Relaxed structures from a DFT study of interstitial H in amorphous In-Ga-Zn oxide (In:Ga:Zn = 2:1:3)

They can include metastable forms and reference structures, such as a clean host or a free molecule. Learned potentials proposed many of the starting structures, and made any amorphous part.

A periodic cell (Ga12HIn24O90Zn36, charge -1), relaxed in r2SCAN:
163
Lattice="12.759 0 0 0 12.759 0 0 0 12.759" pbc="T T T"
Zn 4.642 3.431 0.119
Zn 9.294 0.436 0.218
O 3.298 2.046 0.188
O 0.794 2.999 0.171
O 7.164 4.702 0.175
O 5.718 0.529 0.346
O 9.958 3.848 0.363
Zn 1.18 11.596 0.441
Ga 12.057 9.16 0.537
O 3.42 4.874 0.72
Zn 10.603 5.745 0.725
O 10.858 10.569 0.823
Zn 6.556 11.535 0.828
Zn 11.726 2.774 0.87
Ga 8.245 3.408 0.884
In 1.289 4.853 1.149
O 0.889 9.808 1.096
O 5.883 7.107 1.22
O 5.34 10.016 1.221
Zn 2.185 8.482 1.344
O 11.363 7.751 1.47
O 0.95 0.265 1.636
Zn 1.944 1.898 1.616
O 12.027 4.771 1.709
Zn 6.235 5.312 1.799
Zn 9.395 8.039 1.786
O 9.096 6.153 1.936
O 5.422 3.411 1.953
O 9.184 12.578 2.069
O 1.553 6.756 2.161
In 5.839 1.35 2.34
Ga 10.104 11.057 2.446
O 8.024 2.492 2.479
Zn 5.601 8.494 2.495
Zn 4.293 10.887 2.52
O 11.424 2.097 2.744
O 3.684 1.388 2.916
O 3.466 8.58 2.938
O 9.174 9.548 2.945
O 5.902 12.014 2.853
Zn 9.638 1.416 3.015
O 1.759 3.593 2.999
Zn 12.481 7.325 2.965
Zn 12.56 0.502 3.138
In 3.827 3.598 3.267
Ga 2.912 6.833 3.393
In 11.648 4.106 3.632
Ga 8.772 5.74 3.635
O 2.86 11.2 3.625
O 7.053 5.029 3.689
O 4.241 5.65 3.715
O 11.278 11.671 3.795
O 0.238 8.957 3.953
Ga 2.878 0.225 4.095
O 6.441 8.265 4.205
O 12.125 6.043 4.301
O 6.238 1.522 4.45
O 1.221 0.909 4.482
O 9.614 4.311 4.541
Zn 5.958 6.407 4.482
In 7.797 3.005 4.638
In 2.174 9.445 4.661
Ga 11.983 10.182 4.824
O 9.149 7.035 4.853
In 8.423 8.987 4.857
In 6.095 12.139 4.933
O 9.367 1.445 5.003
O 2.297 7.148 5.096
O 7.984 11.165 5.155
In 1.574 3.008 5.441
O 12.319 3.332 5.385
O 3.688 3.363 5.387
O 4.001 0.103 5.609
In 9.793 12.148 5.577
O 10.41 9.914 5.747
O 0.6 10.914 5.808
Zn 3.547 5.613 5.989
In 0.477 6.371 5.978
Zn 10.914 2.238 6.064
Zn 9.896 5.793 6.119
O 5.505 10.329 6.229
Zn 0.705 0.06 6.254
In 5.13 1.971 6.299
O 5.302 6.395 6.341
O 6.744 3.345 6.413
O 11.483 0.334 6.451
Zn 5.689 8.377 6.565
O 2.817 9.553 6.619
O 1.907 5.027 6.846
O 7.734 8.679 6.915
O 6.31 0.034 7.024
O 1.353 1.726 7.006
O 11.467 5.707 7.141
In 3.825 11.291 7.123
Zn 6.553 5.069 7.183
O 0.04 8.122 7.156
In 7.371 10.857 7.258
O 8.455 5.541 7.548
In 1.012 9.921 7.724
O 9.344 11.579 7.713
Zn 10.392 9.787 7.752
O 10.482 2.653 7.938
O 2.027 11.984 8.143
O 4.389 1.791 8.294
Ga 11.743 7.09 8.289
Zn 8.232 7.392 8.336
H 0.326 3.934 8.397
Zn 9.206 3.99 8.428
In 11.127 12.74 8.453
O 5.279 8.2 8.591
O 11.939 10.72 8.586
O 10.199 8.023 8.706
In 2.213 1.433 8.768
Zn 5.55 0.257 8.857
O 5.586 4.974 8.916
Zn 1.755 5.081 8.87
Ga 12.019 2.957 8.962
O 7.253 10.316 9.234
O 4.469 11.205 9.196
O 12.671 1.251 9.41
Ga 4.797 6.624 9.369
Zn 4.487 3.354 9.519
O 0.199 6.427 9.51
Ga 5.561 9.742 9.611
O 1.737 9.503 9.681
O 2.507 3.432 9.803
O 3 6.4 9.784
O 6.923 0.39 10.089
O 8.62 3.704 10.209
In 8.443 11.733 10.213
O 10.206 0.067 10.261
O 7.869 6.955 10.306
In 2.263 11.437 10.291
Zn 11.769 10.457 10.55
O 2.727 0.726 10.645
O 11.425 3.61 10.579
O 9.816 10.025 10.688
In 6.98 4.838 10.802
In 1.206 7.845 10.803
In 9.806 7.881 10.895
Zn 12.243 5.316 11.065
Zn 12.005 0.554 11.203
O 5.544 3.185 11.157
O 5.351 6.335 11.185
Ga 9.865 2.958 11.443
O 5.639 9.295 11.359
O 0.319 11.713 11.357
Zn 6.593 1.522 11.547
Zn 2.037 2.546 11.518
O 12.134 8.738 11.482
O 10.659 6.215 11.633
In 3.368 6.168 11.935
O 1.14 5.951 11.998
In 6.728 7.693 12.149
Zn 3.886 0.339 12.348
O 2.867 8.183 12.289
O 3.08 11.328 12.322
O 10.868 1.485 12.389
O 8.269 2.017 12.369
Zn 4.119 9.702 12.43
O 8.084 11.696 12.403
Zn 9.241 10.207 12.566
O 8.625 8.383 12.738

A periodic cell (Ga12HIn24O90Zn36, charge -1), relaxed in HSE06:
163
Lattice="12.759 0 0 0 12.759 0 0 0 12.759" pbc="T T T"
O 0.782 3.021 0.128
Zn 4.631 3.431 0.132
Zn 9.295 0.439 0.218
O 3.29 2.044 0.175
O 7.158 4.68 0.185
O 5.709 0.536 0.362
O 9.955 3.854 0.368
Zn 1.169 11.592 0.45
Ga 12.057 9.161 0.547
O 3.418 4.893 0.669
Zn 10.608 5.749 0.739
O 10.851 10.557 0.838
Zn 6.548 11.546 0.837
Zn 11.73 2.778 0.86
Ga 8.251 3.401 0.89
In 1.297 4.854 1.122
O 0.888 9.804 1.108
O 5.894 7.108 1.216
O 5.321 10.029 1.223
Zn 2.181 8.47 1.334
O 11.364 7.761 1.484
O 0.945 0.277 1.63
Zn 1.935 1.914 1.599
O 12.041 4.77 1.707
Zn 6.244 5.309 1.798
Zn 9.396 8.042 1.787
O 9.102 6.156 1.948
O 5.392 3.41 1.978
O 9.208 12.583 2.065
O 1.559 6.748 2.154
In 5.808 1.35 2.353
O 8.026 2.503 2.488
Zn 5.596 8.494 2.486
Zn 4.294 10.904 2.536
Ga 10.104 11.058 2.456
O 11.425 2.106 2.737
O 3.686 1.371 2.926
O 1.776 3.588 2.913
O 3.46 8.575 2.94
O 9.166 9.554 2.949
O 5.901 12.02 2.871
Zn 9.641 1.421 3.021
Zn 12.493 7.326 2.969
Zn 12.578 0.526 3.146
In 3.804 3.58 3.29
Ga 2.898 6.84 3.394
In 11.664 4.105 3.623
Ga 8.773 5.738 3.638
O 2.86 11.205 3.645
O 7.053 5.039 3.687
O 4.193 5.635 3.777
O 11.273 11.67 3.806
O 0.239 8.966 3.963
Ga 2.886 0.228 4.12
O 6.444 8.261 4.198
O 12.154 6.027 4.296
O 6.242 1.515 4.446
O 1.235 0.914 4.506
O 9.618 4.309 4.533
Zn 5.951 6.406 4.486
In 7.795 3 4.627
In 2.165 9.457 4.654
Ga 11.981 10.187 4.829
O 9.146 7.034 4.851
In 8.423 8.982 4.851
In 6.113 12.141 4.941
O 9.362 1.441 5.002
O 2.275 7.174 5.091
O 7.992 11.164 5.153
O 3.657 3.289 5.382
O 12.332 3.305 5.358
In 1.57 3.014 5.525
O 4.017 0.086 5.627
In 9.792 12.147 5.579
O 10.409 9.905 5.739
O 0.586 10.913 5.825
Zn 3.531 5.685 5.969
In 0.47 6.389 5.975
Zn 10.903 2.241 6.068
Zn 9.891 5.783 6.117
O 5.52 10.341 6.238
Zn 0.681 0.062 6.253
In 5.14 1.955 6.29
O 5.307 6.401 6.348
O 6.724 3.349 6.378
O 11.464 0.335 6.465
Zn 5.716 8.383 6.571
O 2.807 9.566 6.602
O 1.905 5.035 6.819
O 7.751 8.688 6.91
O 6.353 0.045 7.007
O 1.331 1.711 7.047
O 11.476 5.733 7.124
In 3.829 11.274 7.124
Zn 6.552 5.056 7.186
O 0.051 8.126 7.161
In 7.387 10.861 7.25
O 8.455 5.536 7.548
Zn 10.398 9.778 7.738
In 1.019 9.919 7.726
O 9.355 11.571 7.687
O 10.479 2.684 7.929
O 2.044 11.969 8.159
O 4.409 1.78 8.284
Ga 11.752 7.096 8.289
Zn 8.25 7.385 8.332
H 0.324 3.922 8.393
Zn 9.203 3.998 8.46
In 11.127 12.707 8.454
O 5.296 8.197 8.596
O 11.942 10.704 8.588
O 10.207 8.013 8.714
Zn 5.587 0.242 8.838
In 2.252 1.418 8.762
O 5.606 4.973 8.928
Zn 1.77 5.082 8.861
Ga 12.011 2.945 8.962
O 7.263 10.33 9.222
O 4.503 11.205 9.164
O 12.635 1.238 9.406
Ga 4.82 6.623 9.37
Zn 4.505 3.345 9.516
O 0.21 6.441 9.504
Ga 5.577 9.745 9.6
O 1.735 9.504 9.68
O 2.522 3.418 9.776
O 3.026 6.391 9.768
O 6.931 0.381 10.103
O 8.604 3.716 10.233
In 8.43 11.717 10.241
O 7.865 6.953 10.316
In 2.216 11.441 10.299
O 10.211 12.751 10.258
O 2.705 0.717 10.635
O 11.404 3.632 10.557
Zn 11.744 10.449 10.552
O 9.797 9.991 10.702
In 6.967 4.835 10.825
In 1.194 7.859 10.807
In 9.777 7.867 10.901
Zn 12.238 5.333 11.051
Zn 11.99 0.551 11.192
O 5.544 3.184 11.164
O 5.357 6.34 11.187
O 5.645 9.296 11.346
O 0.302 11.708 11.366
Zn 2.038 2.546 11.5
Ga 9.865 2.98 11.451
O 12.154 8.752 11.498
Zn 6.601 1.525 11.555
O 10.672 6.242 11.648
In 3.363 6.188 11.907
O 1.145 5.972 11.983
In 6.718 7.7 12.148
Zn 3.877 0.338 12.342
O 2.867 8.19 12.277
O 3.07 11.33 12.299
O 10.857 1.501 12.364
O 8.272 2.019 12.379
Zn 4.123 9.713 12.413
O 8.085 11.686 12.415
Zn 9.24 10.194 12.576
O 8.606 8.376 12.743

A periodic cell (Ga12HIn24O90Zn36, charge +1), relaxed in r2SCAN:
163
Lattice="12.759 0 0 0 12.759 0 0 0 12.759" pbc="T T T"
Zn 4.618 3.419 0.142
O 7.274 4.642 0.157
O 3.32 1.957 0.307
Zn 9.223 0.255 0.44
O 5.698 0.477 0.508
O 3.324 4.827 0.518
Zn 10.584 5.514 0.467
Ga 11.998 9.215 0.62
Zn 1.241 11.569 0.612
Zn 11.57 2.626 0.778
Ga 8.375 3.341 0.807
O 10.836 10.617 0.946
In 1.271 4.91 1.047
O 0.918 9.722 1.008
Zn 6.553 11.496 1.032
O 6.041 7.058 1.229
Zn 2.258 8.45 1.313
O 5.369 9.942 1.299
O 11.391 7.693 1.389
O 12.03 4.579 1.488
Zn 1.851 1.841 1.634
Zn 6.348 5.237 1.775
O 9.25 5.984 1.848
Zn 9.453 7.91 1.766
O 1.103 0.118 1.963
O 5.368 3.427 1.993
O 1.59 6.744 2.134
O 9.053 12.484 2.282
In 5.709 1.331 2.417
O 8.198 2.575 2.471
Zn 5.714 8.423 2.515
Zn 4.261 10.723 2.645
Ga 10.052 10.993 2.589
O 11.467 1.998 2.717
O 1.693 3.564 2.719
Zn 12.496 7.34 2.884
O 3.496 8.596 2.903
O 5.803 11.961 2.932
O 3.631 1.414 3.048
O 9.192 9.413 2.962
Zn 9.668 1.367 3.065
Zn 12.584 0.457 3.342
In 3.711 3.596 3.269
Ga 2.93 6.88 3.391
In 11.759 4.023 3.508
Ga 8.886 5.682 3.574
O 7.133 5.034 3.655
O 4.173 5.62 3.8
O 2.861 11.175 3.772
O 11.248 11.644 3.913
O 0.173 8.93 3.959
O 12.208 5.96 4.134
Ga 2.843 0.212 4.194
O 6.442 8.208 4.275
O 6.322 1.491 4.43
O 9.715 4.278 4.534
Zn 5.993 6.327 4.492
In 7.854 3.019 4.584
In 2.09 9.46 4.739
O 1.251 0.943 4.813
O 9.24 6.99 4.79
In 8.462 8.926 4.897
Ga 11.927 10.096 4.929
O 9.399 1.444 5.049
In 6.145 12.104 4.961
O 2.29 7.253 5.074
O 8.028 11.142 5.189
O 12.345 3.311 5.328
O 3.608 3.335 5.42
O 4.041 0.133 5.668
In 1.551 3.051 5.679
In 9.823 12.166 5.673
In 0.425 6.513 5.827
O 0.548 10.902 5.831
O 10.363 9.901 5.856
Zn 10.898 2.278 6.044
Zn 3.555 5.646 5.953
Zn 9.949 5.727 6.082
In 5.189 1.978 6.228
O 5.522 10.319 6.233
O 6.752 3.376 6.32
O 5.326 6.35 6.356
Zn 0.626 0.024 6.472
Zn 5.731 8.35 6.52
O 11.466 0.413 6.651
O 1.84 5.133 6.74
O 2.747 9.554 6.709
O 7.75 8.649 6.927
O 6.372 0.039 7.049
O 12.702 8.309 6.956
O 11.546 5.841 7.108
In 3.826 11.252 7.085
Zn 6.67 5.069 7.153
In 7.403 10.82 7.272
O 1.062 2.172 7.498
O 8.559 5.554 7.553
In 0.944 9.996 7.771
O 9.327 11.648 7.776
O 10.748 2.905 7.918
Zn 10.371 9.94 7.884
O 1.989 12.167 7.95
O 4.472 1.851 8.243
Ga 11.716 7.314 8.169
Zn 8.257 7.4 8.358
Zn 9.373 4.084 8.498
Ga 12.441 2.843 8.621
Zn 1.594 5.653 8.611
O 5.346 8.174 8.565
In 10.932 0.136 8.678
In 2.468 1.332 8.738
O 11.918 10.902 8.701
Zn 5.581 0.233 8.803
O 10.181 8.149 8.75
O 5.792 4.936 8.921
O 7.215 10.339 9.247
O 4.35 11.121 9.171
Ga 4.934 6.573 9.313
O 0.255 6.939 9.417
Zn 4.679 3.386 9.48
O 0.438 4.239 9.506
O 3.14 6.244 9.627
Ga 5.53 9.719 9.601
O 12.449 1.293 9.652
O 1.657 9.605 9.72
H 1.879 3.764 9.786
O 9.468 0.719 10.027
O 2.719 3.236 9.967
O 8.685 3.555 10.173
O 7.964 6.919 10.319
O 6.478 0.149 10.388
In 2.344 11.395 10.409
In 8.231 11.787 10.369
O 2.874 0.619 10.637
O 9.824 10.314 10.712
Zn 11.79 10.656 10.671
In 7.104 4.803 10.812
Zn 12.389 5.454 10.757
In 9.917 7.911 10.899
In 1.104 8.07 11.003
Ga 9.513 2.21 11.235
O 5.565 3.202 11.199
O 5.404 6.313 11.157
O 5.678 9.262 11.349
O 10.763 6.098 11.407
O 11.964 8.851 11.531
O 0.418 11.775 11.51
Zn 12.499 0.84 11.575
Zn 2.154 2.307 11.582
Zn 6.399 1.489 11.68
In 3.362 6.168 11.763
O 1.141 6.048 11.933
In 6.789 7.666 12.119
O 2.908 8.19 12.229
O 10.748 1.131 12.362
O 3.112 11.263 12.438
Zn 3.936 0.233 12.49
O 8.125 1.804 12.475
Zn 4.22 9.672 12.485
O 8.015 11.591 12.544
O 0.579 2.401 12.646
Zn 9.276 10.185 12.606
O 10.008 3.605 12.735
O 8.742 8.328 12.685

A periodic cell (Ga12HIn24O90Zn36, charge +1), relaxed in HSE06:
163
Lattice="12.759 0 0 0 12.759 0 0 0 12.759" pbc="T T T"
Zn 4.603 3.422 0.155
O 7.284 4.622 0.159
O 3.323 1.945 0.289
Zn 9.216 0.251 0.447
O 5.689 0.479 0.524
O 3.313 4.84 0.471
Zn 10.591 5.503 0.472
Ga 11.994 9.219 0.626
Zn 1.235 11.564 0.607
Zn 11.584 2.622 0.768
Ga 8.402 3.34 0.808
O 0.912 9.718 1.01
O 10.823 10.608 0.956
Zn 6.541 11.501 1.042
In 1.287 4.943 1.056
O 6.075 7.054 1.21
Zn 2.256 8.447 1.301
O 5.363 9.948 1.298
O 11.394 7.708 1.407
O 12.055 4.579 1.488
Zn 1.852 1.838 1.613
Zn 6.373 5.23 1.771
Zn 9.455 7.911 1.759
O 9.262 5.985 1.858
O 1.105 0.114 1.96
O 5.344 3.416 2.014
O 1.601 6.755 2.143
O 9.066 12.492 2.289
In 5.631 1.309 2.427
O 8.264 2.625 2.485
Zn 5.733 8.415 2.49
Ga 10.042 10.993 2.595
O 11.483 2.009 2.713
O 1.721 3.573 2.673
Zn 4.256 10.69 2.676
Zn 12.5 7.346 2.897
O 3.513 8.596 2.879
O 9.181 9.416 2.965
O 5.771 11.954 2.956
O 3.599 1.41 3.066
Zn 9.685 1.374 3.073
Zn 12.6 0.469 3.341
In 3.699 3.598 3.291
Ga 2.932 6.907 3.4
In 11.764 4.027 3.503
Ga 8.888 5.676 3.577
O 7.134 5.041 3.654
O 4.143 5.625 3.83
O 2.851 11.165 3.803
O 11.233 11.643 3.922
O 0.163 8.942 3.974
O 12.244 5.948 4.136
Ga 2.839 0.202 4.218
O 6.451 8.207 4.262
O 6.316 1.488 4.408
O 9.721 4.283 4.537
Zn 5.99 6.33 4.495
In 7.852 3.013 4.566
O 1.254 0.933 4.833
O 9.233 6.989 4.785
In 2.055 9.481 4.764
In 8.461 8.921 4.893
Ga 11.909 10.105 4.931
In 6.155 12.107 4.966
O 9.396 1.447 5.052
O 2.279 7.289 5.073
O 8.029 11.146 5.187
O 12.364 3.289 5.301
O 3.589 3.295 5.417
O 4.052 0.124 5.678
In 1.549 3.047 5.71
In 9.815 12.175 5.671
In 0.424 6.526 5.829
O 0.524 10.896 5.848
O 10.352 9.892 5.851
Zn 10.899 2.286 6.048
Zn 3.545 5.7 5.95
Zn 9.945 5.726 6.082
In 5.194 1.968 6.214
O 5.529 10.327 6.243
O 6.74 3.371 6.285
O 5.334 6.351 6.36
Zn 0.61 0.018 6.482
Zn 5.753 8.352 6.532
O 11.449 0.417 6.66
O 1.841 5.154 6.731
O 2.73 9.575 6.714
O 7.764 8.658 6.928
O 6.392 0.047 7.034
O 12.718 8.309 6.973
O 11.551 5.869 7.094
In 3.829 11.245 7.087
Zn 6.668 5.045 7.156
In 7.41 10.824 7.262
O 1.072 2.18 7.525
O 8.557 5.545 7.554
In 0.938 10.001 7.778
O 9.328 11.646 7.75
O 10.762 2.948 7.904
Zn 10.371 9.935 7.874
O 1.994 12.175 7.94
O 4.491 1.852 8.231
Ga 11.729 7.316 8.177
Zn 8.281 7.388 8.355
Zn 9.365 4.077 8.517
Ga 12.437 2.837 8.635
Zn 1.598 5.645 8.617
O 5.354 8.169 8.573
In 10.905 0.123 8.673
In 2.503 1.324 8.714
O 11.909 10.905 8.698
Zn 5.613 0.235 8.793
O 10.195 8.142 8.766
O 5.806 4.932 8.932
O 7.198 10.379 9.233
O 4.347 11.116 9.158
Ga 4.951 6.567 9.318
O 0.265 6.941 9.423
Zn 4.686 3.382 9.487
O 0.444 4.231 9.513
O 12.384 1.29 9.646
O 3.162 6.224 9.62
Ga 5.531 9.724 9.59
O 1.635 9.617 9.725
H 1.886 3.744 9.771
O 2.721 3.219 9.949
O 9.446 0.704 10.02
O 8.675 3.546 10.187
O 7.969 6.908 10.329
O 6.471 0.155 10.399
In 2.323 11.398 10.41
In 8.213 11.786 10.39
O 2.854 0.609 10.61
O 9.809 10.316 10.708
Zn 11.781 10.644 10.664
In 7.099 4.792 10.828
Zn 12.408 5.46 10.766
In 9.915 7.894 10.906
In 1.092 8.082 11.006
Ga 9.505 2.192 11.236
O 5.565 3.203 11.209
O 5.409 6.313 11.158
O 5.685 9.252 11.332
O 10.776 6.103 11.412
O 11.96 8.85 11.541
O 0.408 11.769 11.507
Zn 12.479 0.83 11.562
Zn 2.154 2.296 11.569
Zn 6.408 1.494 11.695
In 3.361 6.189 11.743
O 1.145 6.077 11.941
In 6.796 7.665 12.102
O 2.904 8.198 12.213
O 10.731 1.126 12.352
O 3.111 11.261 12.413
Zn 3.941 0.227 12.463
O 8.129 1.806 12.488
Zn 4.232 9.677 12.471
O 0.575 2.361 12.622
Zn 9.277 10.182 12.597
O 8.01 11.584 12.553
O 10.023 3.598 12.728
O 8.743 8.324 12.673

A periodic cell (Ga12HIn24O90Zn36, charge +1), relaxed in r2SCAN:
163
Lattice="12.759 0 0 0 12.759 0 0 0 12.759" pbc="T T T"
O 10.009 3.603 -0.001
O 3.261 2.089 0.196
Zn 4.644 3.468 0.157
O 7.287 4.645 0.173
Zn 9.237 0.243 0.446
O 5.636 0.491 0.487
Zn 10.568 5.509 0.505
O 3.376 4.893 0.622
Ga 12.046 9.198 0.645
Zn 1.258 11.581 0.565
Zn 11.586 2.648 0.783
Ga 8.375 3.33 0.816
O 10.865 10.597 0.955
Zn 6.498 11.501 0.985
In 1.278 4.911 1.064
O 0.945 9.76 1.061
O 6.045 7.072 1.25
O 5.318 9.944 1.294
O 11.43 7.694 1.446
Zn 2.248 8.456 1.367
O 12.031 4.605 1.53
Zn 1.856 1.872 1.553
Zn 6.379 5.255 1.794
Zn 9.483 7.91 1.78
O 1.059 0.177 1.865
O 9.258 5.992 1.898
O 5.4 3.422 1.997
O 1.583 6.74 2.171
O 9.087 12.469 2.283
In 5.734 1.328 2.407
O 8.199 2.56 2.477
Zn 5.697 8.44 2.53
Zn 4.25 10.766 2.63
Ga 10.086 10.981 2.596
O 11.481 2.018 2.723
O 1.694 3.555 2.724
O 5.823 11.962 2.917
O 3.634 1.402 2.987
Zn 9.688 1.361 3.044
Zn 12.494 7.316 2.972
O 3.484 8.579 2.97
O 9.227 9.404 2.985
In 3.723 3.587 3.244
Zn 12.606 0.462 3.31
Ga 2.928 6.844 3.424
In 11.777 4.039 3.538
Ga 8.906 5.686 3.627
O 7.155 5.031 3.678
O 2.841 11.193 3.743
O 4.192 5.599 3.806
O 11.285 11.643 3.912
O 0.222 8.941 3.968
Ga 2.866 0.227 4.176
O 12.251 5.953 4.258
O 6.468 8.197 4.271
O 6.33 1.484 4.427
Zn 5.995 6.324 4.496
In 7.864 3.01 4.585
O 9.736 4.267 4.57
In 2.136 9.444 4.731
O 1.261 0.933 4.789
O 9.293 6.975 4.853
In 8.483 8.905 4.909
Ga 11.967 10.103 4.928
O 9.385 1.401 5.017
In 6.167 12.093 4.951
O 2.326 7.189 5.131
O 8.038 11.117 5.191
O 3.624 3.292 5.393
O 12.346 3.301 5.357
O 4.059 0.131 5.646
In 1.565 3.021 5.647
In 9.835 12.137 5.663
O 10.395 9.891 5.844
O 0.57 10.909 5.855
Zn 10.875 2.232 5.976
Zn 3.576 5.613 5.981
In 0.512 6.444 5.962
Zn 10 5.695 6.139
In 5.218 1.97 6.226
O 5.526 10.311 6.228
O 6.785 3.366 6.337
O 5.341 6.343 6.361
Zn 0.637 0.031 6.48
Zn 5.734 8.343 6.534
O 11.463 0.384 6.662
O 2.773 9.563 6.697
O 1.903 5.023 6.83
O 7.758 8.635 6.938
O 6.387 0.025 7.042
O 12.727 8.282 6.97
In 3.839 11.272 7.084
Zn 6.667 5.063 7.167
O 11.584 5.799 7.251
In 7.398 10.803 7.277
O 1.012 2.102 7.448
O 8.566 5.532 7.567
O 10.631 2.816 7.837
In 0.968 9.987 7.765
O 9.327 11.608 7.767
Zn 10.378 9.906 7.86
O 2.025 12.205 7.98
O 4.523 1.857 8.236
Ga 11.766 7.355 8.239
H 12.224 4.92 8.419
Zn 8.267 7.382 8.37
Ga 12.331 2.672 8.509
Zn 9.286 3.993 8.477
O 5.344 8.185 8.576
In 10.896 0.056 8.688
In 2.502 1.436 8.707
O 11.92 10.856 8.709
Zn 5.602 0.237 8.802
Zn 1.931 5.063 8.838
O 10.185 8.142 8.755
O 5.785 4.956 8.939
O 12.702 4.38 9.141
O 4.371 11.152 9.164
O 7.218 10.327 9.258
Ga 4.941 6.594 9.352
Zn 4.643 3.402 9.513
O 0.252 6.934 9.491
Ga 5.521 9.732 9.608
O 12.383 1.268 9.658
O 2.652 3.407 9.74
O 3.14 6.328 9.703
O 1.703 9.647 9.704
O 9.458 0.679 10.05
O 8.676 3.526 10.193
O 7.965 6.932 10.331
In 2.326 11.49 10.339
O 6.477 0.147 10.4
In 8.216 11.761 10.398
O 2.817 0.732 10.619
O 9.834 10.284 10.742
Zn 11.808 10.631 10.689
In 7.118 4.818 10.826
Zn 12.382 5.557 10.813
In 9.916 7.933 10.916
In 1.181 8.077 10.95
Ga 9.517 2.184 11.248
O 5.576 3.222 11.209
O 5.432 6.323 11.19
Zn 2.142 2.576 11.432
O 5.65 9.27 11.358
O 10.717 6.111 11.453
O 0.414 11.802 11.479
Zn 12.535 0.874 11.595
O 12.029 8.839 11.559
Zn 6.396 1.499 11.68
In 3.405 6.187 11.829
O 1.178 5.954 11.925
In 6.791 7.694 12.142
O 2.889 8.196 12.272
Zn 3.87 0.347 12.418
O 10.761 1.135 12.373
O 3.107 11.331 12.373
O 8.124 1.788 12.491
Zn 4.172 9.723 12.46
O 0.566 2.512 12.551
Zn 9.294 10.188 12.642
O 8.009 11.578 12.561
O 8.742 8.334 12.715

A periodic cell (Ga12HIn24O90Zn36, charge +1), relaxed in HSE06:
163
Lattice="12.759 0 0 0 12.759 0 0 0 12.759" pbc="T T T"
O 3.27 2.073 0.178
Zn 4.634 3.469 0.168
O 7.296 4.626 0.176
Zn 9.234 0.239 0.451
O 5.628 0.49 0.501
Zn 10.573 5.503 0.514
O 3.369 4.905 0.57
Zn 1.252 11.575 0.554
Ga 12.037 9.207 0.659
Zn 11.601 2.65 0.773
Ga 8.402 3.331 0.817
O 10.847 10.592 0.967
Zn 6.486 11.503 0.994
In 1.294 4.938 1.066
O 0.939 9.757 1.059
O 6.074 7.07 1.234
O 5.306 9.947 1.293
Zn 2.241 8.451 1.36
Zn 1.861 1.872 1.533
O 12.054 4.61 1.535
O 11.428 7.713 1.47
Zn 6.404 5.25 1.792
Zn 9.48 7.913 1.776
O 1.058 0.178 1.851
O 9.267 5.994 1.91
O 5.377 3.407 2.018
O 1.591 6.746 2.18
O 9.1 12.48 2.289
In 5.656 1.305 2.417
O 8.264 2.611 2.491
Zn 5.727 8.436 2.507
Ga 10.073 10.982 2.606
O 11.496 2.029 2.718
O 1.724 3.565 2.677
Zn 4.242 10.737 2.66
O 5.795 11.953 2.939
O 3.603 1.395 3.003
Zn 12.498 7.321 2.987
O 3.477 8.588 2.969
O 9.208 9.409 2.988
Zn 9.704 1.37 3.054
Zn 12.622 0.474 3.303
In 3.715 3.587 3.268
Ga 2.924 6.865 3.435
In 11.778 4.044 3.534
Ga 8.907 5.681 3.632
O 7.155 5.04 3.678
O 4.162 5.602 3.837
O 2.829 11.189 3.768
O 11.271 11.64 3.92
O 0.215 8.953 3.981
Ga 2.863 0.218 4.202
O 12.273 5.943 4.263
O 6.476 8.197 4.261
O 6.327 1.479 4.405
Zn 5.992 6.327 4.501
In 7.86 3.004 4.566
O 9.742 4.271 4.573
In 2.113 9.457 4.74
O 1.262 0.923 4.809
O 9.284 6.975 4.853
In 8.483 8.903 4.908
Ga 11.954 10.111 4.931
O 9.383 1.403 5.021
In 6.178 12.094 4.956
O 2.309 7.213 5.134
O 8.041 11.122 5.191
O 12.365 3.281 5.328
O 3.605 3.237 5.385
O 4.071 0.116 5.655
In 1.563 3.011 5.671
In 9.83 12.144 5.663
O 10.386 9.885 5.839
O 0.548 10.902 5.875
Zn 10.875 2.241 5.979
Zn 3.564 5.681 5.982
In 0.507 6.447 5.967
Zn 10 5.694 6.14
In 5.223 1.956 6.213
O 5.534 10.319 6.239
O 6.769 3.362 6.298
O 5.35 6.346 6.368
Zn 0.624 0.022 6.492
Zn 5.757 8.347 6.55
O 11.45 0.39 6.672
O 2.757 9.579 6.692
O 1.909 5.033 6.813
O 7.772 8.647 6.939
O 6.407 0.032 7.027
O 12.734 8.275 6.985
In 3.839 11.262 7.083
Zn 6.667 5.04 7.169
O 11.592 5.81 7.251
In 7.406 10.81 7.268
O 1.021 2.118 7.473
O 8.566 5.523 7.568
O 9.329 11.608 7.744
O 10.645 2.854 7.827
In 0.962 9.979 7.767
Zn 10.377 9.903 7.852
O 2.032 12.213 7.973
O 4.538 1.85 8.222
Ga 11.772 7.353 8.249
H 12.243 4.922 8.427
Zn 8.289 7.371 8.367
Ga 12.328 2.675 8.517
Zn 9.286 3.992 8.498
O 5.355 8.178 8.585
In 10.878 0.046 8.682
In 2.53 1.429 8.687
O 11.912 10.859 8.707
Zn 5.624 0.23 8.792
Zn 1.954 5.034 8.823
O 10.193 8.136 8.768
O 5.806 4.949 8.949
O 12.714 4.385 9.143
O 4.372 11.146 9.147
O 7.205 10.364 9.245
Ga 4.963 6.585 9.355
Zn 4.661 3.388 9.518
O 0.246 6.955 9.51
O 12.332 1.268 9.649
Ga 5.525 9.736 9.598
O 2.671 3.386 9.725
O 3.164 6.301 9.683
O 1.684 9.657 9.704
O 9.445 0.662 10.047
O 8.671 3.52 10.208
O 7.966 6.922 10.341
In 2.303 11.494 10.332
O 6.477 0.155 10.404
In 8.202 11.761 10.416
O 2.803 0.721 10.592
O 9.816 10.278 10.741
Zn 11.796 10.622 10.683
In 7.115 4.806 10.842
Zn 12.388 5.572 10.818
In 9.906 7.924 10.922
In 1.159 8.101 10.964
Ga 9.512 2.169 11.249
O 5.582 3.22 11.219
O 5.432 6.321 11.191
O 5.656 9.262 11.344
Zn 2.146 2.559 11.42
O 10.725 6.127 11.465
O 0.405 11.799 11.47
Zn 12.518 0.869 11.58
O 12.022 8.847 11.576
Zn 6.409 1.499 11.694
In 3.393 6.203 11.798
O 1.177 5.978 11.933
In 6.792 7.691 12.125
O 2.878 8.201 12.258
O 3.103 11.326 12.342
Zn 3.874 0.336 12.391
O 10.75 1.134 12.364
Zn 4.179 9.723 12.445
O 8.132 1.79 12.504
O 0.564 2.491 12.524
Zn 9.289 10.183 12.637
O 8.005 11.574 12.569
O 8.735 8.331 12.706
O 10.024 3.601 12.752
